Relaxed structures: amorphous Ta62Ge24Nb7Ti7 oxide

A learned potential made each cell by melting and quenching, and DFT then relaxed it at 0 K.

A cell of the glass, with its volume free (Ge7Nb2O68Ta18Ti2), relaxed in r2SCAN+rVV10:
97
Lattice="11.046 0 0 0 11.046 0 0 0 11.046" pbc="T T T"
O 9.836 5.498 0.006
O 5.14 2.77 0.119
O 5.292 8.568 0.276
O 4.875 5.538 0.365
O 9.848 10.748 0.423
O 2.612 1.683 0.543
Ta 8.891 3.751 0.494
Ta 1.452 3.09 0.632
O 0.033 7.962 0.587
O 8.37 1.904 0.793
O 7.262 4.428 1.005
O 7.143 10.135 0.975
O 1.049 5.036 1.131
Ge 8.438 0.241 1.328
Ti 5.486 4.109 1.337
Ge 9.482 7.765 1.527
Ta 5.356 9.666 1.812
O 7.866 7.071 1.857
O 3.448 9.418 2.11
O 5.21 0.503 2.187
O 9.784 3.917 2.221
O 1.079 2.914 2.529
O 4.037 3.452 2.548
O 9.721 9.073 2.661
O 10.441 6.592 2.854
Ta 0.174 4.896 3.028
O 8.218 0.279 3.066
O 5.588 5.375 3.069
O 5.96 8.54 3.133
O 10.955 0.574 3.22
O 6.475 2.662 3.228
O 2.88 1.013 3.516
Ta 4.674 1.691 3.566
O 3.644 6.844 3.614
Ta 6.997 6.823 3.63
Ge 1.247 1.534 3.657
O 2.014 4.925 3.744
Ta 2.926 8.507 3.664
O 1.129 8.273 3.947
Ta 3.878 4.917 4.008
O 7.942 5.106 4.12
Ti 9.438 0.45 4.353
Ta 10.264 8.31 4.426
Ta 7.705 3.321 4.468
O 8.464 7.639 4.458
O 9.252 2.307 4.665
O 10.757 4.497 4.861
O 5.156 0.549 4.972
O 4.423 3.175 5.013
O 3.647 9.407 5.076
O 10.302 9.99 5.112
O 1.083 1.986 5.339
O 6.106 7.028 5.319
O 8.359 0.171 5.932
O 4.104 5.352 5.884
Ge 0.49 3.459 6.036
O 6.78 3.209 6.085
O 10.55 7.564 6.226
Ta 4.583 10.453 6.452
O 1.923 4.19 6.712
Ta 5.166 4.005 6.823
O 7.56 8.654 6.974
O 2.001 7.139 7.144
O 3.153 0.237 7.184
Ta 6.195 7.42 7.187
O 10.491 2.972 7.347
O 4.801 8.661 7.297
O 6.095 0.026 7.383
O 6.212 5.401 7.422
Ge 0.57 8.127 7.468
O 1.158 9.761 7.514
Nb 7.945 10.538 7.573
Ge 2.089 5.539 7.793
O 4.636 2.897 8.293
O 8.557 1.129 8.507
O 9.488 9.7 8.55
O 3.707 5.506 8.56
Ta 1.933 0.018 8.793
O 2.058 1.969 8.981
Ta 9.991 2.179 8.952
O 0.829 5.274 9.017
O 6.631 7.252 9.137
O 0.004 0.52 9.186
O 0.017 7.759 9.153
O 7.003 9.976 9.395
O 8.81 3.505 9.63
O 3.757 0.241 9.678
Ta 3.82 2.095 9.898
Ta 10.534 9.611 10.118
O 1.423 9.839 10.179
Ge 3.54 5.574 10.333
Nb 6.992 8.543 10.412
O 2.817 3.934 10.518
Ta 0.435 6.34 10.59
O 2.357 6.768 10.695
O 10.88 2.727 10.796
O 8.888 8.384 10.882

A cell of the glass, with its volume free (Ge7Nb2O68Ta18Ti2), relaxed in r2SCAN+rVV10:
97
Lattice="11.0173 0 0 0 11.0173 0 0 0 11.0173" pbc="T T T"
Ta 8.396 9.016 0.039
O 7.615 4.584 0.129
Ge 2.777 8.112 0.142
O 10.514 10.004 0.125
O 2.301 9.782 0.513
O 4.264 0.899 0.701
O 1.438 4.551 0.735
O 10.158 5.748 0.93
O 7.212 1.954 1.024
O 8.117 7.446 1.118
O 1.25 0.854 1.221
O 4.831 3.379 1.169
Ge 8.438 5.753 1.168
O 10.019 2.226 1.271
O 8.266 10.439 1.307
Ta 0.845 6.333 1.396
Nb 0.926 2.798 1.518
O 5.522 5.966 1.46
Ge 5.588 1.607 1.633
O 3.018 7.092 1.56
Ti 0.541 10.114 1.615
Ta 8.666 1.142 2.032
O 0.492 8.221 2.058
O 6.045 0.124 2.49
O 5.399 8.516 2.499
O 2.549 2.583 2.577
O 8.159 5.119 2.744
O 10.307 11.008 2.747
Ge 3.995 3.519 2.768
O 0.25 3.689 3.005
Ta 4.698 6.801 3.036
O 5.277 2.391 3.341
O 1.056 6.212 3.308
O 3.796 5.062 3.433
O 1.538 9.932 3.48
O 7.971 1.704 3.705
Ta 6.22 9.72 3.709
Ta 1.418 7.971 3.987
O 7.96 9.206 3.971
O 6.172 6.333 4.107
O 3.275 7.709 4.062
Ta 7.912 5.493 4.568
Ta 0.132 10.869 4.634
O 0.312 1.732 4.695
O 10.655 8.699 4.651
O 9.755 4.856 4.871
Ta 0.185 3.603 4.986
Ta 6.549 2.088 5.118
O 5.955 0.185 5.193
O 7.094 3.971 5.228
O 5.494 8.779 5.209
O 9.469 10.785 5.356
O 1.963 3.969 5.525
O 8.345 7.07 5.581
Ta 8.991 8.864 5.704
O 4.853 2.671 5.935
O 1.424 7.348 5.883
O 1.14 10.413 6.189
O 7.662 1.751 6.589
Ti 3.187 2.991 6.565
O 10.541 3.221 6.783
Ta 5.604 9.778 6.837
O 7.721 9.793 6.837
O 2.445 1.43 6.87
O 3.715 9.821 7.065
O 10.143 8.618 7.34
O 10.355 5.998 7.458
Ta 0.72 7.272 7.559
Ta 2.221 10.748 7.741
O 9.927 0.207 7.873
O 5.811 8.228 7.881
Ge 10.085 4.365 8.007
O 6.112 0.145 8.115
Ta 8 0.542 8.072
O 3.044 3.62 8.285
O 8.399 4.472 8.444
O 1.801 5.981 8.458
O 1.278 8.921 8.489
O 3.506 0.387 9.118
Ta 10.481 9.854 9.067
O 1.041 0.129 9.351
O 8.249 1.919 9.404
O 0.137 4.059 9.373
O 8.484 10.289 9.526
Nb 2.024 4.426 9.594
Ge 5.587 7.933 9.562
O 5.882 3.506 9.662
Ge 7.616 3.503 9.66
O 6.016 6.274 9.763
O 3.893 8.246 9.855
O 9.643 8.162 9.866
O 3.558 5.228 10.469
O 2.114 2.523 10.623
O 6.551 8.944 10.571
Ta 2.678 0.681 10.748
O 1.304 7.202 10.749
Ta 5.327 4.915 10.904

A cell of the glass, with its volume free (Ge7Nb2O68Ta18Ti2), relaxed in r2SCAN+rVV10:
97
Lattice="10.9918 0 0 0 10.9918 0 0 0 10.9918" pbc="T T T"
O 5.075 0.119 0.052
O 4.724 3.262 0.247
O 10.557 10.837 0.228
O 10.866 3.036 0.274
O 9.772 8.261 0.434
Ti 7.351 5.847 0.557
O 3.499 6.105 0.601
O 1.252 8.023 0.638
O 7.312 3.786 0.652
Ge 2.933 7.704 1.028
O 3.107 1.342 1.38
O 2.26 3.923 1.44
Ge 0.535 4.068 1.482
O 0.039 5.829 1.481
Ta 4.049 4.603 1.628
O 6.049 8.954 1.556
Ta 10.723 9.426 1.62
O 5.913 5.615 1.809
O 7.411 1.314 2.017
O 8.36 6.253 1.999
Ge 6.909 2.957 2.236
O 1.4 10.184 2.252
O 9.298 10.25 2.479
O 3.625 8.065 2.554
O 5.213 3.176 2.791
O 10.527 4.034 2.965
O 10.608 8.023 3.03
Ta 2.458 0.498 3.064
O 1.166 1.945 3.121
O 4.177 10.638 3.168
O 7.798 3.978 3.272
Ta 5.18 9.012 3.322
O 3.636 4.958 3.401
Nb 10.285 6.248 3.362
Ta 8.128 0.341 3.57
Ta 7.114 5.8 3.642
O 6.324 7.461 3.766
O 6.705 10.097 3.825
O 9.543 1.627 3.97
Ge 10.882 2.662 4.069
O 0.731 5.869 4.391
O 8.786 6.159 4.547
O 3.559 1.945 4.589
O 7.003 1.589 4.676
Ta 4.439 3.754 4.77
O 5.949 4.934 4.906
O 2.094 10.852 4.89
O 4.452 8.505 5.137
O 8.952 10.485 5.205
O 0.531 3.39 5.497
O 3.129 4.568 5.837
Ge 3.21 0.771 5.905
O 8.514 3.464 5.983
Ta 1.305 5.069 6.173
O 5.265 2.807 6.324
Ta 7.053 2.241 6.396
O 1.603 6.991 6.547
O 4.476 10.774 6.619
O 10.408 5.544 6.745
O 10.013 8.562 6.686
Ta 4.917 8.866 6.848
O 6.86 8.952 6.777
Ta 8.503 9.868 6.835
O 7.622 0.647 7.23
O 2.35 1.579 7.19
Ta 8.916 4.7 7.36
Ta 0.725 8.393 7.444
O 7.841 6.222 7.744
O 5.105 7.092 7.698
O 0.993 10.24 7.814
O 1.423 4.265 7.907
O 3.031 8.693 7.867
O 7.247 3.505 8.107
Ge 1.541 0.79 8.526
O 9.35 10.232 8.554
O 9.868 3.823 8.721
Ti 6.415 6.594 8.788
O 5.309 9.56 8.936
O 10.93 1.453 9.002
O 0.238 7.618 9.046
O 5.271 1.962 9.248
Ge 3.575 9.445 9.333
Nb 0.617 3.542 9.461
O 2.234 2.293 9.714
O 2.782 10.981 9.661
Ta 6.602 3.101 9.845
O 6.243 5.103 9.841
Ta 9.338 0.455 9.951
O 8.119 1.909 10.026
O 0.875 5.23 10.234
O 6.753 7.59 10.339
O 9.014 5.905 10.438
Ta 3.85 1.581 10.697
Ta 10.659 6.747 10.688
O 7.833 10.352 10.667
O 3.889 8.645 10.837
Ta 6.187 9.546 10.824

A cell of the glass, with its volume free (Ge7Nb2O68Ta18Ti2), relaxed in r2SCAN+rVV10:
97
Lattice="11.0232 0 0 0 11.0232 0 0 0 11.0232" pbc="T T T"
O 1.534 10.576 0.14
O 6.823 8.349 0.212
Ta 9.092 1.613 0.317
O 4.329 10.356 0.302
O 9.263 3.685 0.408
O 9.482 10.717 0.353
Nb 2.939 8.999 0.575
O 7.259 1.125 0.757
Ta 5.349 1.224 0.803
O 3.389 1.847 0.818
O 1.181 2.951 0.836
Ta 10.581 9.276 0.766
O 6.273 5.202 0.989
O 3.799 4.632 1.138
O 3.791 7.392 1.226
O 1.28 8.208 1.288
O 9.429 7.952 1.359
Ge 2.638 3.349 1.714
Ti 7.624 7.805 1.735
O 9.695 1.83 2.125
O 5.626 2.851 2.162
Ge 3.341 6.066 2.322
O 1.818 5.033 2.432
O 5.3 0.311 2.512
O 2.867 9.739 2.579
O 10.998 9.915 2.61
O 8.105 4.186 2.793
Nb 6.226 4.446 2.838
O 6.803 6.658 2.995
O 7.433 9.067 2.972
O 2.725 2.594 3.338
Ge 9.386 3.083 3.276
Ta 1.205 8.712 3.351
Ge 4.298 10.324 3.455
O 4.474 5.461 3.569
O 2.533 7.109 3.654
O 11.022 7.257 3.718
O 10.74 4.09 3.776
Ta 0.817 5.582 4.119
O 4.995 8.912 4.133
Ta 6.681 8.043 4.482
O 0.429 1.426 4.596
O 8.708 2.338 4.722
O 3.619 0.199 4.797
O 6.297 3.987 4.76
Ta 2.325 1.586 4.871
O 8.461 7.205 4.906
O 1.525 9.345 5.053
O 2.25 5.111 5.166
Ta 3.85 6.286 5.541
O 5.696 6.736 5.484
Ge 7.658 3.42 5.656
O 9.153 10.873 5.751
O 10.932 5.789 6.038
O 7.121 9.132 6.066
O 2.737 2.686 6.228
O 8.812 4.643 6.166
Ta 10.695 0.788 6.26
O 3.262 7.886 6.281
O 1.511 0.246 6.54
Ta 9.078 6.571 6.467
Ge 2.396 9.507 6.631
O 3.984 5.105 6.991
O 10.424 2.43 7.059
O 7.272 2.679 7.13
O 9.92 8.203 7.089
Ti 10.791 4.234 7.197
Ta 8.178 10.083 7.274
O 3.718 10.331 7.553
O 7.759 6.68 7.802
O 7.092 0.377 7.914
O 1.364 4.263 7.876
O 1.434 8.854 7.922
O 4.791 2.547 7.969
Ta 3.191 3.601 7.988
O 10.187 10.668 7.966
Ge 10.815 9.046 8.373
O 9.866 4.85 8.627
O 5.812 8.854 8.648
Ta 6.457 2.126 8.746
O 8.322 9.034 8.897
O 2.376 1.988 9.106
O 6.744 4.279 9.189
Ta 4.545 10.007 9.188
Ta 7.13 7.575 9.476
O 3.548 4.486 9.61
O 8.254 2.334 9.653
O 5.539 6.47 9.666
O 5.481 0.62 9.772
O 3.265 8.681 9.794
Ta 8.555 4.463 9.92
O 10.804 8.548 10.017
O 10.779 1.569 10.278
O 8.267 6.251 10.425
Ta 5.232 4.795 10.489
O 5.583 2.826 10.588
Ta 1.569 1.465 10.678

A cell of the glass, with its volume free (Ge7Nb2O68Ta18Ti2), relaxed in r2SCAN+rVV10:
97
Lattice="11.1032 0 0 0 11.1032 0 0 0 11.1032" pbc="T T T"
O 10.18 8.217 0.19
Ta 4.554 1.609 0.289
O 0.305 2.363 0.349
O 9.494 10.88 0.626
O 10.676 5.383 0.788
Ta 1.256 0.793 0.898
O 7.835 4.046 1.038
O 2.145 4.563 1.026
O 2.913 8.829 1.216
O 6.75 6.639 1.257
O 4.57 3.222 1.42
Ta 0.398 3.874 1.548
O 3.025 0.677 1.599
O 5.679 0.712 1.735
Ti 10.179 9.371 1.671
Ta 4.233 10.125 1.749
O 4.004 6.271 1.871
Ge 3.57 4.547 2.025
O 0.461 10.648 2.014
Ge 7.69 5.343 2.143
O 5.413 8.715 2.155
O 9.944 3.064 2.383
O 8.512 9.246 2.371
O 1.521 2.52 2.646
O 9.06 6.056 2.926
O 10.897 8.034 2.852
Ta 5.506 6.977 3.054
O 7.515 2.211 3.174
O 6.327 5.234 3.258
O 0.473 4.869 3.364
Ta 6.2 0.984 3.533
O 4.356 10.757 3.698
O 3.154 4.448 3.767
Ta 10.672 6.498 3.864
Ta 9.289 2.403 3.99
Ge 7.904 9.121 3.983
O 9.591 0.531 4.055
O 6.895 7.744 4.17
O 7.05 10.634 4.417
Ta 1.663 3.068 4.491
O 4.348 6.806 4.514
O 1.448 6.908 4.629
O 5.115 1.876 4.684
O 8.643 4.126 4.791
O 11.029 2.672 4.905
O 2.502 1.545 5.2
O 9.164 9.259 5.177
Ta 2.817 5.989 5.327
Ti 3.945 0.489 5.412
O 10.029 6.673 5.637
O 8.383 1.813 5.851
O 2.027 4.377 5.932
Nb 9.122 11.062 5.904
O 3.376 10.024 6.202
O 6.158 3.622 6.502
Nb 8.117 3.766 6.541
O 10.748 0.062 6.746
O 3.128 7.036 6.939
O 5.002 0.995 7.073
O 9.965 3.542 7.146
Ge 9.258 6.81 7.213
O 7.785 10.695 7.204
O 8.117 5.492 7.328
O 8.17 8.141 7.43
Ta 3.334 8.771 7.618
O 5.262 9.085 7.757
Ta 5.582 2.516 7.928
O 1.487 9.347 7.906
O 1.888 1.105 8.081
O 3.88 3.321 8.206
Ta 7.016 9.296 8.381
O 7.528 2.93 8.456
O 10.427 6.806 8.512
Ta 0.521 10.837 8.489
Ge 10.677 3.146 8.652
Ge 2.48 2.527 8.883
O 1.208 3.71 8.871
O 10.368 1.459 9.057
O 9.966 10.138 9.117
O 3.267 8.624 9.558
O 9.842 4.238 9.741
O 7.286 10.645 9.75
O 6.798 8.045 9.802
O 5.534 2.044 9.902
O 6.372 4.872 9.871
Ta 8.918 0.393 10.135
Ta 8.004 3.922 10.227
Ta 10.373 6.593 10.438
O 1.153 10.944 10.407
O 2.856 2.014 10.546
O 8.468 6.077 10.472
O 4.631 6.6 10.519
O 1.351 6.79 10.521
Ge 6.468 6.522 10.561
O 8.284 2.079 10.703
Ta 3.035 7.449 10.983
O 4.558 10.728 11.073

A cell of the glass, with its volume free (Ge7Nb2O68Ta18Ti2), relaxed in r2SCAN+rVV10:
97
Lattice="10.974 0 0 0 10.974 0 0 0 10.974" pbc="T T T"
Ta 8.189 8.671 0.166
O 4.23 9.075 0.314
O 9.294 4.273 0.553
O 3.323 6.392 0.698
Ge 6.725 1.772 0.942
O 6.426 3.561 0.888
O 8.77 10.49 0.936
O 2.112 1.142 1.199
O 1.781 8.23 1.27
O 6.73 8.866 1.314
O 9.471 7.691 1.429
O 5.632 0.592 1.532
O 1.869 3.589 1.453
Ta 1.817 10.075 1.51
O 8.24 1.991 1.88
O 5.72 5.98 1.915
Ta 5.081 9.686 2.016
O 10.741 2.143 2.25
O 0.142 10.459 2.233
Ta 9.489 0.458 2.294
Ge 4.072 6.507 2.254
Ge 6.533 4.572 2.366
Ta 9.659 3.789 2.454
O 3.29 10.318 2.604
O 8.165 5.132 2.771
Ta 1.85 2.288 2.866
O 10.633 5.287 2.882
O 4.445 8.061 2.892
Ta 9.494 6.966 3.087
O 3.676 2.292 3.244
O 3.463 5.417 3.477
O 7.897 7.855 3.625
O 10.895 8.154 3.567
O 6.245 3.518 3.704
O 5.97 10.044 3.698
O 8.705 10.671 3.796
O 1.421 0.815 4.146
O 9.322 3.015 4.226
Ge 7.477 9.439 4.218
O 1.417 3.631 4.276
Ti 4.853 2.747 4.552
O 1.713 6.703 4.978
Ta 2.488 4.955 5.066
O 9.718 6.877 5.275
Ta 0.476 8.045 5.391
O 5.28 1.315 5.492
O 4.018 3.946 5.627
O 10.793 9.875 5.722
Ta 1.153 0.313 5.939
Ge 9.673 2.881 5.937
O 2.206 9.154 5.878
O 7.448 9.257 5.914
O 0.102 1.837 6.273
O 9.804 4.536 6.466
O 2.857 0.759 6.659
O 4.117 6.965 6.693
O 4.957 9.757 6.84
O 8.44 2.151 6.909
Ge 3.567 8.645 6.929
O 1.884 5.08 6.955
O 7.226 5.888 7.033
Ta 9.11 6.233 7.019
Ta 4.776 0.781 7.29
O 10.967 7.609 7.266
O 8.621 8.035 7.794
Ta 7.055 9.376 7.751
O 6.578 0.271 7.894
O 8.891 10.518 7.866
O 5.439 2.477 7.954
Ta 5.478 6.179 8.024
O 0.821 10.484 7.984
Ta 10.236 9.245 8.228
O 4.281 4.613 8.296
O 5.986 7.923 8.378
O 2.925 8.984 8.563
Nb 8.158 1.477 8.699
Ta 2.486 5.471 8.686
O 9.567 5.623 8.834
O 3.938 0.38 8.971
Ge 2.268 10.782 9.049
O 7.748 3.459 9.141
O 3.967 6.733 9.317
Ti 5.685 3.376 9.462
O 1.508 6.876 9.513
O 1.665 1.438 9.584
O 6.302 5.233 9.57
O 9.553 1.383 9.694
O 1.787 4.12 9.736
O 7.384 9.534 9.699
O 10.007 8.937 9.983
Ta 8.337 5.063 10.094
O 6.669 1.586 10.168
O 4.204 2.873 10.541
Ta 2.857 7.929 10.542
O 1.838 9.879 10.518
O 7.901 6.833 10.617
Nb 2.397 2.644 10.792
